Relaxed structures from a DFT study of the reaction O-H* + TiBr4 → O-TiBr3* + HBr (first ligand exchange) on α-cristobalite SiO2(101) with 4.9 single silanols per nm²

They can include metastable forms, forms that only their symmetry keeps from distorting, and reference structures, such as a clean host or a free molecule. Many lattices were held, and may come from another functional. Learned potentials proposed many of the starting structures, and made any amorphous part.

A slab (4 Br, 16 H, 64 O, 32 Si and 1 Ti atoms), relaxed in r2SCAN+rVV10 with the first 40 atoms held:
117
Lattice="12.8567 0 0 -2.0524 12.6918 0 0 0 25" pbc="T T F"
H 7.08 2.814 6
H 3.353 5.987 6
H -0.375 9.16 6
H 8.755 12.333 6
H 1.73 0.184 6.474
H 10.859 3.357 6.474
H 7.132 6.53 6.474
H 3.405 9.703 6.474
O 5.86 1.102 7.332
O 2.133 4.275 7.332
O 11.262 7.448 7.332
O 7.535 10.621 7.332
Si 6.589 2.542 7.355
Si 2.862 5.715 7.355
Si -0.866 8.888 7.355
Si 8.264 12.061 7.355
Si 2.254 0.294 7.843
O 9.266 0.518 7.774
Si 11.383 3.467 7.843
O 5.539 3.691 7.774
Si 7.656 6.64 7.843
O 1.812 6.864 7.774
Si 3.929 9.813 7.843
O 10.942 10.037 7.774
O 0 2.816 7.898
O 9.129 5.989 7.898
O 5.402 9.162 7.898
O 1.675 12.335 7.898
Si 5.232 0.017 8.345
O 2.383 1.84 8.29
Si 1.505 3.19 8.345
O 11.512 5.013 8.29
Si 10.634 6.363 8.345
O 7.785 8.186 8.29
Si 6.907 9.536 8.345
O 4.058 11.358 8.29
O 7.806 2.577 8.414
O 4.078 5.75 8.414
O 0.351 8.923 8.414
O 9.48 12.096 8.414
Si 1.645 8.063 8.847
Si 10.777 11.24 8.84
Si 9.109 1.719 8.85
O 10.409 2.675 8.868
Si 5.378 4.895 8.863
O 6.683 5.848 8.864
O 2.953 9.018 8.87
O -0.77 12.187 8.867
O 5.255 0.628 9.846
O 1.542 3.836 9.821
O 10.64 6.998 9.83
O 6.978 10.158 9.833
O 8.935 1.113 10.342
O 1.407 7.466 10.327
O 10.528 10.658 10.318
O 5.199 4.364 10.382
O 0.165 2.111 11.223
O 5.594 8.411 11.219
Si 4.636 0.361 11.311
Si 0.912 3.547 11.275
O 9.288 5.308 11.306
Si 10.042 6.741 11.307
Si 6.369 9.826 11.28
O 1.838 11.62 11.3
O -0.138 4.713 11.647
O 5.297 11 11.63
O 3.634 1.545 11.718
O 9.025 7.932 11.698
Si 1.959 7.608 11.838
Si -1.74 10.832 11.81
Si 9.492 1.314 11.853
Si 5.708 4.517 11.92
O 3.442 6.984 11.937
O -0.285 10.133 11.872
O 10.962 0.69 12.056
O 7.187 3.9 12.087
O -1.541 12.384 12.208
Si 12.511 1.056 12.349
O 9.56 2.865 12.251
Si 4.94 7.433 12.333
O 2.096 9.167 12.255
Si 1.214 10.514 12.304
O 5.854 0.344 12.399
O 2.092 3.572 12.376
Si 8.731 4.249 12.407
O 5.786 6.063 12.407
O 11.248 6.774 12.382
O 7.487 9.871 12.436
Si 5.145 12.212 12.658
O 8.465 0.476 12.811
Si 3.394 2.723 12.82
Si -0.337 5.862 12.776
O 0.985 6.796 12.833
Si 8.853 9.082 12.834
O 10.101 10.108 12.82
O 4.69 3.686 12.859
O 4.976 8.34 13.698
O -0.163 1.707 13.824
O 1.272 11.127 13.81
O 8.875 4.832 13.904
O -0.718 5.199 14.208
H 4.903 10.43 14.154
O 4.931 11.414 14.163
H 0.688 1.57 14.264
O 3.007 2.116 14.266
H 9.764 4.976 14.253
O 8.67 8.485 14.318
H -0.28 4.381 14.466
H 4.508 8.03 14.484
H 3.638 1.567 14.761
H 9.438 8.495 14.898
H 4.234 11.839 14.883
Br -0.46 8.941 15.342
Ti 1.126 10.737 15.541
Br 5.044 0.007 15.982
Br 2.906 9.25 16.27
Br -0.351 12.204 16.69

A slab (4 Br, 16 H, 64 O, 32 Si and 1 Ti atoms), relaxed in r2SCAN+rVV10 with the first 40 atoms held:
117
Lattice="12.8567 0 0 -2.0524 12.6918 0 0 0 25" pbc="T T F"
H 7.08 2.814 6
H 3.353 5.987 6
H -0.375 9.16 6
H 8.755 12.333 6
H 1.73 0.184 6.474
H 10.859 3.357 6.474
H 7.132 6.53 6.474
H 3.405 9.703 6.474
O 5.86 1.102 7.332
O 2.133 4.275 7.332
O 11.262 7.448 7.332
O 7.535 10.621 7.332
Si 6.589 2.542 7.355
Si 2.862 5.715 7.355
Si -0.866 8.888 7.355
Si 8.264 12.061 7.355
Si 2.254 0.294 7.843
O 9.266 0.518 7.774
Si 11.383 3.467 7.843
O 5.539 3.691 7.774
Si 7.656 6.64 7.843
O 1.812 6.864 7.774
Si 3.929 9.813 7.843
O 10.942 10.037 7.774
O 0 2.816 7.898
O 9.129 5.989 7.898
O 5.402 9.162 7.898
O 1.675 12.335 7.898
Si 5.232 0.017 8.345
O 2.383 1.84 8.29
Si 1.505 3.19 8.345
O 11.512 5.013 8.29
Si 10.634 6.363 8.345
O 7.785 8.186 8.29
Si 6.907 9.536 8.345
O 4.058 11.358 8.29
O 7.806 2.577 8.414
O 4.078 5.75 8.414
O 0.351 8.923 8.414
O 9.48 12.096 8.414
Si 9.108 1.719 8.848
Si 10.776 11.239 8.846
O 10.409 2.675 8.868
Si 5.379 4.893 8.858
O 6.682 5.849 8.864
Si 1.65 8.064 8.853
O 2.953 9.023 8.867
O -0.771 12.187 8.868
O 5.243 0.635 9.842
O 1.528 3.83 9.824
O 10.649 7.002 9.827
O 6.947 10.188 9.82
O 8.925 1.119 10.34
O 1.462 7.479 10.347
O 10.525 10.658 10.327
O 5.206 4.335 10.366
O 5.546 8.433 11.172
Si 4.607 0.392 11.305
O 0.16 2.121 11.263
Si 0.902 3.561 11.284
O 9.275 5.3 11.269
Si 10.028 6.734 11.291
Si 6.312 9.852 11.255
O 1.785 11.662 11.302
O -0.145 4.737 11.642
O 5.246 11.018 11.64
O 3.62 1.595 11.701
O 8.997 7.919 11.668
Si 11.086 10.822 11.834
Si 9.477 1.314 11.851
Si 5.72 4.51 11.897
Si 1.973 7.655 11.875
O -0.31 10.141 11.918
O 10.944 0.686 12.052
O 7.193 3.885 12.094
O 3.459 7.059 12.064
O -1.583 12.373 12.244
O 9.568 2.866 12.252
O 5.838 6.07 12.318
Si 4.995 7.442 12.343
O 2.083 9.221 12.271
Si 1.188 10.56 12.329
O 5.824 0.377 12.392
Si 12.487 1.057 12.373
O 2.086 3.616 12.379
Si 8.738 4.249 12.388
O 11.215 6.773 12.388
O 7.452 9.898 12.391
Si 5.107 12.235 12.668
O 8.439 0.489 12.805
Si 3.387 2.761 12.817
Si -0.344 5.888 12.771
O 0.962 6.839 12.83
Si 8.79 9.074 12.789
O 10.06 10.069 12.823
O 4.688 3.723 12.855
O 5.173 8.24 13.76
O 1.266 11.197 13.822
O -0.212 1.697 13.853
O 8.927 4.873 13.869
H 9.828 4.888 14.22
O -0.726 5.225 14.205
H 6.007 8.1 14.229
O 8.44 8.466 14.249
H 4.784 10.519 14.235
O 4.882 11.494 14.19
H 0.619 1.535 14.321
O 3.006 2.153 14.26
H -0.208 4.478 14.521
H 9.117 7.988 14.737
H 3.649 1.619 14.76
H 4.177 11.996 14.914
Br -0.485 9.041 15.359
Ti 1.105 10.817 15.563
Br 5.054 0.166 15.968
Br 2.892 9.402 16.296
Br -0.331 12.302 16.744

A slab (4 Br, 16 H, 64 O, 32 Si and 1 Ti atoms), relaxed in r2SCAN+rVV10 with the first 40 atoms held:
117
Lattice="12.8567 0 0 -2.0524 12.6918 0 0 0 25" pbc="T T F"
H 7.08 2.814 6
H 3.353 5.987 6
H -0.375 9.16 6
H 8.755 12.333 6
H 1.73 0.184 6.474
H 10.859 3.357 6.474
H 7.132 6.53 6.474
H 3.405 9.703 6.474
O 5.86 1.102 7.332
O 2.133 4.275 7.332
O 11.262 7.448 7.332
O 7.535 10.621 7.332
Si 6.589 2.542 7.355
Si 2.862 5.715 7.355
Si -0.866 8.888 7.355
Si 8.264 12.061 7.355
Si 2.254 0.294 7.843
O 9.266 0.518 7.774
Si 11.383 3.467 7.843
O 5.539 3.691 7.774
Si 7.656 6.64 7.843
O 1.812 6.864 7.774
Si 3.929 9.813 7.843
O 10.942 10.037 7.774
O 0 2.816 7.898
O 9.129 5.989 7.898
O 5.402 9.162 7.898
O 1.675 12.335 7.898
Si 5.232 0.017 8.345
O 2.383 1.84 8.29
Si 1.505 3.19 8.345
O 11.512 5.013 8.29
Si 10.634 6.363 8.345
O 7.785 8.186 8.29
Si 6.907 9.536 8.345
O 4.058 11.358 8.29
O 7.806 2.577 8.414
O 4.078 5.75 8.414
O 0.351 8.923 8.414
O 9.48 12.096 8.414
Si 10.774 11.238 8.847
Si 9.109 1.721 8.851
O 10.41 2.676 8.866
Si 5.38 4.893 8.855
O 6.681 5.849 8.865
Si 1.65 8.064 8.852
O 2.951 9.023 8.868
O -0.771 12.185 8.87
O 5.233 0.617 9.848
O 1.534 3.826 9.826
O 10.679 7.015 9.817
O 6.928 10.184 9.823
O 1.458 7.477 10.345
O 10.511 10.663 10.332
O 8.936 1.15 10.352
O 5.204 4.327 10.358
O 9.258 5.304 11.198
O 5.493 8.495 11.219
Si 4.622 0.407 11.327
O 0.174 2.095 11.252
Si 0.899 3.544 11.278
Si 10.02 6.731 11.255
Si 6.284 9.907 11.272
O 1.766 11.689 11.372
O -0.159 4.715 11.627
O 8.979 7.912 11.603
O 3.629 1.625 11.682
O 5.263 11.101 11.654
Si 11.048 10.806 11.847
Si 9.458 1.354 11.874
Si 5.714 4.537 11.885
Si 1.952 7.647 11.878
O -0.337 10.141 11.931
O 10.927 0.727 12.089
O 7.186 3.915 12.102
O 3.435 7.054 12.089
O 9.573 2.914 12.271
O 5.837 6.102 12.269
O 2.051 9.213 12.284
Si 1.162 10.554 12.344
O -1.63 12.352 12.287
O 5.819 0.41 12.415
Si 12.476 1.063 12.382
O 2.068 3.607 12.391
Si 8.732 4.289 12.356
O 11.185 6.749 12.378
Si 4.971 7.461 12.361
O 7.452 9.909 12.388
O 8.415 0.573 12.828
Si 3.396 2.781 12.804
Si -0.37 5.865 12.752
O 0.924 6.835 12.824
Si 8.757 9.029 12.756
O 10.035 10.021 12.831
Si 5.104 12.264 12.766
O 4.676 3.769 12.853
O -0.18 1.736 13.849
O 8.947 5.01 13.803
O 5.128 8.172 13.818
O 1.194 11.116 13.883
H 9.841 4.942 14.171
O -0.743 5.184 14.183
H 6.019 8.176 14.196
O 8.419 8.304 14.171
H 0.685 1.615 14.267
O 3.045 2.153 14.252
H 8.72 7.393 14.284
H 4.683 10.692 14.346
O 4.949 11.617 14.26
H -0.313 4.351 14.408
H 3.76 1.78 14.794
H 6.257 0.07 15.367
Br -0.658 8.865 15.453
Ti 0.804 10.672 15.556
Br 5.7 1.186 16.125
Br 2.768 9.991 16.628
Br -0.247 12.47 16.613

A slab (4 Br, 16 H, 64 O, 32 Si and 1 Ti atoms), relaxed in r2SCAN+rVV10 with the first 40 atoms held:
117
Lattice="12.8567 0 0 -2.0524 12.6918 0 0 0 25" pbc="T T F"
H 7.08 2.814 6
H 3.353 5.987 6
H -0.375 9.16 6
H 8.755 12.333 6
H 1.73 0.184 6.474
H 10.859 3.357 6.474
H 7.132 6.53 6.474
H 3.405 9.703 6.474
O 5.86 1.102 7.332
O 2.133 4.275 7.332
O 11.262 7.448 7.332
O 7.535 10.621 7.332
Si 6.589 2.542 7.355
Si 2.862 5.715 7.355
Si -0.866 8.888 7.355
Si 8.264 12.061 7.355
Si 2.254 0.294 7.843
O 9.266 0.518 7.774
Si 11.383 3.467 7.843
O 5.539 3.691 7.774
Si 7.656 6.64 7.843
O 1.812 6.864 7.774
Si 3.929 9.813 7.843
O 10.942 10.037 7.774
O 0 2.816 7.898
O 9.129 5.989 7.898
O 5.402 9.162 7.898
O 1.675 12.335 7.898
Si 5.232 0.017 8.345
O 2.383 1.84 8.29
Si 1.505 3.19 8.345
O 11.512 5.013 8.29
Si 10.634 6.363 8.345
O 7.785 8.186 8.29
Si 6.907 9.536 8.345
O 4.058 11.358 8.29
O 7.806 2.577 8.414
O 4.078 5.75 8.414
O 0.351 8.923 8.414
O 9.48 12.096 8.414
Si 10.774 11.238 8.847
Si 9.109 1.721 8.852
O 10.41 2.677 8.866
Si 5.38 4.894 8.855
O 6.682 5.849 8.865
Si 1.65 8.064 8.852
O 2.951 9.023 8.868
O -0.771 12.185 8.87
O 5.233 0.613 9.849
O 1.535 3.825 9.826
O 10.68 7.015 9.817
O 6.93 10.185 9.823
O 1.456 7.477 10.345
O 10.51 10.664 10.332
O 8.937 1.15 10.353
O 5.204 4.329 10.359
O 9.262 5.3 11.198
O 5.496 8.492 11.214
Si 4.623 0.405 11.329
O 0.176 2.094 11.253
Si 0.901 3.543 11.279
Si 10.022 6.729 11.255
Si 6.285 9.904 11.27
O 1.765 11.688 11.381
O -0.16 4.712 11.629
O 8.979 7.908 11.603
O 3.632 1.625 11.682
O 5.261 11.096 11.651
Si 11.047 10.805 11.848
Si 9.459 1.352 11.876
Si 5.714 4.537 11.886
Si 1.953 7.645 11.877
O -0.339 10.139 11.932
O 10.929 0.728 12.092
O 7.187 3.915 12.101
O 3.436 7.053 12.085
O 9.571 2.911 12.276
O 5.838 6.102 12.273
O 2.05 9.211 12.285
Si 1.159 10.551 12.349
O -1.629 12.35 12.289
O 5.821 0.409 12.416
Si 12.479 1.062 12.384
O 2.069 3.606 12.392
Si 8.732 4.288 12.356
O 11.186 6.749 12.378
Si 4.971 7.461 12.358
O 7.451 9.906 12.387
O 8.417 0.566 12.828
Si 3.398 2.779 12.804
Si -0.369 5.863 12.753
O 0.926 6.831 12.823
Si 8.757 9.027 12.756
O 10.034 10.019 12.831
Si 5.105 12.259 12.763
O 4.677 3.768 12.854
O -0.174 1.736 13.85
O 8.946 5.012 13.803
O 5.125 8.178 13.813
O 1.186 11.105 13.891
H 9.841 4.95 14.169
O -0.744 5.183 14.184
H 6.016 8.187 14.192
O 8.417 8.301 14.17
H 0.689 1.613 14.27
O 3.047 2.15 14.252
H 8.708 7.387 14.277
H 4.68 10.682 14.335
O 4.949 11.607 14.256
H -0.316 4.349 14.408
H 3.76 1.767 14.79
H 6.247 0.028 15.355
Br -0.67 8.844 15.446
Ti 0.79 10.651 15.559
Br 5.673 1.128 16.13
Br 2.749 9.958 16.631
Br -0.269 12.441 16.625

A slab (4 Br, 16 H, 64 O, 32 Si and 1 Ti atoms), relaxed in r2SCAN+rVV10 with the first 40 atoms held:
117
Lattice="12.8567 0 0 -2.0524 12.6918 0 0 0 25" pbc="T T F"
H 7.08 2.814 6
H 3.353 5.987 6
H -0.375 9.16 6
H 8.755 12.333 6
H 1.73 0.184 6.474
H 10.859 3.357 6.474
H 7.132 6.53 6.474
H 3.405 9.703 6.474
O 5.86 1.102 7.332
O 2.133 4.275 7.332
O 11.262 7.448 7.332
O 7.535 10.621 7.332
Si 6.589 2.542 7.355
Si 2.862 5.715 7.355
Si -0.866 8.888 7.355
Si 8.264 12.061 7.355
Si 2.254 0.294 7.843
O 9.266 0.518 7.774
Si 11.383 3.467 7.843
O 5.539 3.691 7.774
Si 7.656 6.64 7.843
O 1.812 6.864 7.774
Si 3.929 9.813 7.843
O 10.942 10.037 7.774
O 0 2.816 7.898
O 9.129 5.989 7.898
O 5.402 9.162 7.898
O 1.675 12.335 7.898
Si 5.232 0.017 8.345
O 2.383 1.84 8.29
Si 1.505 3.19 8.345
O 11.512 5.013 8.29
Si 10.634 6.363 8.345
O 7.785 8.186 8.29
Si 6.907 9.536 8.345
O 4.058 11.358 8.29
O 7.806 2.577 8.414
O 4.078 5.75 8.414
O 0.351 8.923 8.414
O 9.48 12.096 8.414
Si 1.65 8.062 8.85
Si 9.107 1.721 8.853
O 10.409 2.676 8.865
Si 5.378 4.892 8.853
O 6.679 5.849 8.864
O 2.95 9.023 8.868
Si 10.784 11.238 8.855
O -0.773 12.197 8.866
O 5.22 0.662 9.826
O 1.526 3.852 9.813
O 10.655 7.022 9.817
O 6.904 10.172 9.828
O 5.197 4.298 10.345
O 1.443 7.459 10.334
O 8.923 1.157 10.357
O 10.632 10.653 10.355
O 0.059 2.212 11.229
O 9.161 5.399 11.228
Si 4.57 0.481 11.286
Si 0.84 3.63 11.25
Si 9.965 6.806 11.254
O 5.415 8.585 11.31
Si 6.235 9.978 11.283
O 1.73 11.752 11.336
O 3.561 1.691 11.625
O -0.186 4.836 11.567
O 8.963 8.029 11.577
O 5.249 11.226 11.586
Si 9.408 1.412 11.884
Si 5.67 4.559 11.874
Si 1.923 7.677 11.865
Si 11.064 10.903 11.899
O 3.385 7.057 12.112
O 10.868 0.79 12.151
O 9.532 2.984 12.225
O 7.135 3.942 12.153
O 5.795 6.135 12.183
O 2.048 9.261 12.175
O -0.325 10.297 12.227
O -1.665 12.479 12.213
O 5.755 0.512 12.386
Si 12.42 1.165 12.37
O 1.996 3.669 12.38
Si 8.679 4.348 12.37
O 11.119 6.816 12.39
Si 4.919 7.478 12.396
O 7.406 10 12.397
Si 1.234 10.626 12.383
Si -0.419 5.942 12.732
Si 8.725 9.132 12.745
Si 5.037 12.346 12.73
Si 3.324 2.831 12.763
O 4.608 3.81 12.841
O 0.856 6.933 12.826
O 9.989 10.142 12.83
O 8.345 0.662 12.85
O -0.189 1.836 13.833
O 8.919 5.025 13.832
O 5.054 8.038 13.904
O 1.62 11.207 13.903
H 2.586 11.356 13.975
O -0.776 5.204 14.138
O 4.74 11.534 14.108
H 0.708 1.758 14.191
O 2.937 2.169 14.194
H 9.829 4.989 14.164
H 5.927 8.293 14.227
O 8.405 8.405 14.159
H -0.364 4.35 14.318
H 8.726 7.506 14.297
H 3.568 1.635 14.695
H 4.706 12.01 14.946
Br -1.131 11.357 15.455
Br 1.877 8.74 15.759
Ti 1.064 10.906 16.127
Br 4.641 0.1 16.342
Br 0.681 10.723 18.432

A slab (4 Br, 16 H, 64 O, 32 Si and 1 Ti atoms), relaxed in r2SCAN+rVV10 with the first 40 atoms held:
117
Lattice="12.8567 0 0 -2.0524 12.6918 0 0 0 25" pbc="T T F"
H 7.08 2.814 6
H 3.353 5.987 6
H -0.375 9.16 6
H 8.755 12.333 6
H 1.73 0.184 6.474
H 10.859 3.357 6.474
H 7.132 6.53 6.474
H 3.405 9.703 6.474
O 5.86 1.102 7.332
O 2.133 4.275 7.332
O 11.262 7.448 7.332
O 7.535 10.621 7.332
Si 6.589 2.542 7.355
Si 2.862 5.715 7.355
Si -0.866 8.888 7.355
Si 8.264 12.061 7.355
Si 2.254 0.294 7.843
O 9.266 0.518 7.774
Si 11.383 3.467 7.843
O 5.539 3.691 7.774
Si 7.656 6.64 7.843
O 1.812 6.864 7.774
Si 3.929 9.813 7.843
O 10.942 10.037 7.774
O 0 2.816 7.898
O 9.129 5.989 7.898
O 5.402 9.162 7.898
O 1.675 12.335 7.898
Si 5.232 0.017 8.345
O 2.383 1.84 8.29
Si 1.505 3.19 8.345
O 11.512 5.013 8.29
Si 10.634 6.363 8.345
O 7.785 8.186 8.29
Si 6.907 9.536 8.345
O 4.058 11.358 8.29
O 7.806 2.577 8.414
O 4.078 5.75 8.414
O 0.351 8.923 8.414
O 9.48 12.096 8.414
Si 9.108 1.718 8.85
Si 1.647 8.064 8.843
Si 10.776 11.239 8.84
O 10.408 2.674 8.869
Si 5.379 4.894 8.863
O 6.683 5.848 8.865
O 2.953 9.02 8.869
O -0.771 12.187 8.867
O 5.265 0.628 9.845
O 1.511 3.834 9.827
O 10.643 7 9.828
O 6.999 10.166 9.827
O 8.927 1.108 10.339
O 1.42 7.465 10.322
O 10.533 10.639 10.311
O 5.199 4.365 10.382
O 5.641 8.402 11.204
Si 4.653 0.369 11.314
O 0.2 2.112 11.288
Si 0.928 3.554 11.309
O 9.338 5.29 11.318
Si 10.072 6.732 11.314
Si 6.401 9.824 11.275
O 1.833 11.641 11.308
O 5.315 10.986 11.624
O 3.667 1.563 11.725
O -0.123 4.708 11.726
O 9.038 7.906 11.72
Si 9.511 1.289 11.842
Si 2.005 7.63 11.816
Si -1.719 10.813 11.797
Si 5.736 4.513 11.911
O 3.483 6.994 11.906
O -0.264 10.108 11.85
O 10.977 0.651 12.006
O 7.217 3.893 12.044
O 2.149 9.192 12.219
O -1.517 12.365 12.182
O 9.585 2.838 12.251
Si 4.98 7.429 12.316
Si 1.227 10.511 12.291
O 5.874 0.33 12.398
Si 12.515 1.023 12.364
O 2.146 3.602 12.366
Si 8.757 4.223 12.397
O 5.821 6.058 12.402
O 11.293 6.785 12.369
O 7.518 9.871 12.431
Si 5.165 12.196 12.652
O 8.488 0.454 12.809
Si 3.428 2.739 12.827
Si -0.279 5.905 12.806
O 1.037 6.845 12.832
Si 8.877 9.073 12.839
O 10.133 10.087 12.818
O 4.736 3.687 12.873
O 5.01 8.341 13.68
O 1.259 11.087 13.814
O 12.598 1.584 13.873
O 8.873 4.792 13.904
H 4.927 10.391 14.12
O 4.949 11.377 14.148
H 0.608 1.693 14.287
O 3.032 2.132 14.269
H 9.748 4.835 14.306
O -0.545 5.262 14.271
O 8.692 8.495 14.332
H 4.554 8.02 14.469
H 3.649 1.562 14.757
H 9.456 8.547 14.915
H 4.255 11.783 14.868
H -0.272 5.788 15.03
Br -0.456 8.873 15.355
Ti 1.146 10.695 15.544
Br 2.991 12.632 15.982
Br 2.914 9.178 16.245
Br -0.332 12.119 16.728

A slab (4 Br, 16 H, 64 O, 32 Si and 1 Ti atoms), relaxed in r2SCAN+rVV10 with the first 40 atoms held:
117
Lattice="12.8567 0 0 -2.0524 12.6918 0 0 0 25" pbc="T T F"
H 7.08 2.814 6
H 3.353 5.987 6
H -0.375 9.16 6
H 8.755 12.333 6
H 1.73 0.184 6.474
H 10.859 3.357 6.474
H 7.132 6.53 6.474
H 3.405 9.703 6.474
O 5.86 1.102 7.332
O 2.133 4.275 7.332
O 11.262 7.448 7.332
O 7.535 10.621 7.332
Si 6.589 2.542 7.355
Si 2.862 5.715 7.355
Si -0.866 8.888 7.355
Si 8.264 12.061 7.355
Si 2.254 0.294 7.843
O 9.266 0.518 7.774
Si 11.383 3.467 7.843
O 5.539 3.691 7.774
Si 7.656 6.64 7.843
O 1.812 6.864 7.774
Si 3.929 9.813 7.843
O 10.942 10.037 7.774
O 0 2.816 7.898
O 9.129 5.989 7.898
O 5.402 9.162 7.898
O 1.675 12.335 7.898
Si 5.232 0.017 8.345
O 2.383 1.84 8.29
Si 1.505 3.19 8.345
O 11.512 5.013 8.29
Si 10.634 6.363 8.345
O 7.785 8.186 8.29
Si 6.907 9.536 8.345
O 4.058 11.358 8.29
O 7.806 2.577 8.414
O 4.078 5.75 8.414
O 0.351 8.923 8.414
O 9.48 12.096 8.414
Si 9.108 1.719 8.849
Si 10.776 11.239 8.844
O 10.409 2.676 8.869
Si 5.379 4.894 8.858
O 6.682 5.849 8.865
Si 1.65 8.064 8.854
O 2.952 9.024 8.868
O -0.771 12.187 8.868
O 5.243 0.637 9.842
O 1.53 3.832 9.822
O 10.649 7 9.829
O 6.948 10.186 9.822
O 8.93 1.118 10.342
O 1.462 7.48 10.347
O 10.521 10.66 10.325
O 5.203 4.337 10.365
O 5.542 8.433 11.174
Si 4.607 0.392 11.304
O 0.153 2.124 11.256
Si 0.897 3.564 11.279
O 9.268 5.305 11.275
Si 10.027 6.736 11.293
Si 6.313 9.85 11.257
O 1.79 11.66 11.3
O -0.149 4.741 11.633
O 5.248 11.018 11.64
O 3.616 1.591 11.702
O 9 7.926 11.665
Si 11.086 10.828 11.829
Si 9.477 1.316 11.855
Si 5.715 4.511 11.897
Si 1.968 7.655 11.877
O -0.312 10.144 11.906
O 10.943 0.692 12.069
O 7.187 3.885 12.093
O 3.455 7.062 12.069
O -1.581 12.379 12.236
O 9.563 2.869 12.252
O 5.831 6.069 12.323
Si 4.991 7.443 12.345
O 2.078 9.221 12.274
Si 1.184 10.56 12.324
O 5.824 0.379 12.391
Si 12.489 1.063 12.372
O 2.08 3.616 12.374
Si 8.731 4.251 12.391
O 11.211 6.771 12.393
O 7.45 9.893 12.396
Si 5.105 12.236 12.667
O 8.437 0.49 12.806
Si 3.38 2.761 12.814
Si -0.348 5.884 12.77
O 0.955 6.839 12.831
Si 8.795 9.078 12.79
O 10.06 10.079 12.821
O 4.682 3.72 12.853
O -0.189 1.707 13.85
O 5.173 8.243 13.761
O 1.251 11.198 13.817
O 8.91 4.868 13.876
H 9.81 4.897 14.228
O -0.722 5.205 14.198
H 5.997 8.084 14.24
H 4.788 10.514 14.228
O 4.873 11.489 14.187
H 0.657 1.561 14.297
O 2.991 2.158 14.258
O 8.464 8.466 14.252
H -0.236 4.421 14.474
H 3.627 1.614 14.756
H 9.17 8.056 14.76
H 4.163 11.984 14.909
Br -0.518 9.041 15.339
Ti 1.076 10.815 15.555
Br 5.033 0.157 15.96
Br 2.851 9.399 16.306
Br -0.361 12.309 16.721

A slab (4 Br, 16 H, 64 O, 32 Si and 1 Ti atoms), relaxed in r2SCAN+rVV10 with the first 40 atoms held:
117
Lattice="12.8567 0 0 -2.0524 12.6918 0 0 0 25" pbc="T T F"
H 7.08 2.814 6
H 3.353 5.987 6
H -0.375 9.16 6
H 8.755 12.333 6
H 1.73 0.184 6.474
H 10.859 3.357 6.474
H 7.132 6.53 6.474
H 3.405 9.703 6.474
O 5.86 1.102 7.332
O 2.133 4.275 7.332
O 11.262 7.448 7.332
O 7.535 10.621 7.332
Si 6.589 2.542 7.355
Si 2.862 5.715 7.355
Si -0.866 8.888 7.355
Si 8.264 12.061 7.355
Si 2.254 0.294 7.843
O 9.266 0.518 7.774
Si 11.383 3.467 7.843
O 5.539 3.691 7.774
Si 7.656 6.64 7.843
O 1.812 6.864 7.774
Si 3.929 9.813 7.843
O 10.942 10.037 7.774
O 0 2.816 7.898
O 9.129 5.989 7.898
O 5.402 9.162 7.898
O 1.675 12.335 7.898
Si 5.232 0.017 8.345
O 2.383 1.84 8.29
Si 1.505 3.19 8.345
O 11.512 5.013 8.29
Si 10.634 6.363 8.345
O 7.785 8.186 8.29
Si 6.907 9.536 8.345
O 4.058 11.358 8.29
O 7.806 2.577 8.414
O 4.078 5.75 8.414
O 0.351 8.923 8.414
O 9.48 12.096 8.414
Si 1.649 8.063 8.85
Si 9.107 1.721 8.853
O 10.409 2.675 8.865
Si 5.378 4.892 8.853
O 6.679 5.849 8.864
O 2.951 9.022 8.868
Si 10.784 11.237 8.854
O -0.773 12.197 8.866
O 5.221 0.659 9.828
O 1.528 3.851 9.813
O 10.656 7.021 9.817
O 6.906 10.171 9.829
O 5.197 4.299 10.345
O 1.439 7.464 10.335
O 8.922 1.156 10.356
O 10.631 10.65 10.354
O 0.06 2.209 11.227
O 9.166 5.397 11.227
Si 4.572 0.474 11.288
Si 0.843 3.626 11.25
Si 9.969 6.804 11.255
O 5.42 8.581 11.31
Si 6.239 9.975 11.284
O 1.733 11.745 11.335
O 3.564 1.684 11.63
O -0.183 4.832 11.567
O 8.966 8.025 11.578
O 5.253 11.222 11.589
Si 9.409 1.411 11.882
Si 5.672 4.557 11.874
Si 1.924 7.675 11.865
Si 11.065 10.9 11.897
O 10.87 0.785 12.144
O 7.138 3.94 12.148
O 3.387 7.051 12.1
O 9.535 2.982 12.225
O 5.796 6.132 12.188
O 2.05 9.257 12.186
O -0.324 10.291 12.223
O -1.663 12.477 12.208
O 5.756 0.502 12.39
Si 12.42 1.161 12.367
O 1.999 3.664 12.379
Si 8.681 4.346 12.369
O 11.123 6.813 12.39
Si 4.918 7.474 12.393
O 7.408 9.994 12.399
Si 1.234 10.622 12.385
Si -0.417 5.937 12.733
Si 8.729 9.128 12.747
Si 5.041 12.342 12.734
O 8.347 0.661 12.849
Si 3.327 2.827 12.765
O 4.611 3.805 12.84
O 0.86 6.927 12.827
O 9.99 10.141 12.829
O -0.192 1.831 13.83
O 8.917 5.023 13.832
O 5.035 8.038 13.901
O 1.607 11.211 13.905
H 2.57 11.371 13.982
O -0.774 5.199 14.139
O 4.755 11.53 14.114
H 0.701 1.746 14.195
O 2.941 2.171 14.198
H 9.826 4.985 14.167
H 5.899 8.31 14.231
O 8.417 8.4 14.163
H -0.362 4.346 14.319
H 8.721 7.494 14.29
H 3.577 1.645 14.702
H 4.717 12.007 14.95
Br -1.15 11.424 15.448
Br 1.784 8.739 15.774
Ti 1.032 10.93 16.131
Br 4.647 0.094 16.341
Br 0.641 10.769 18.435
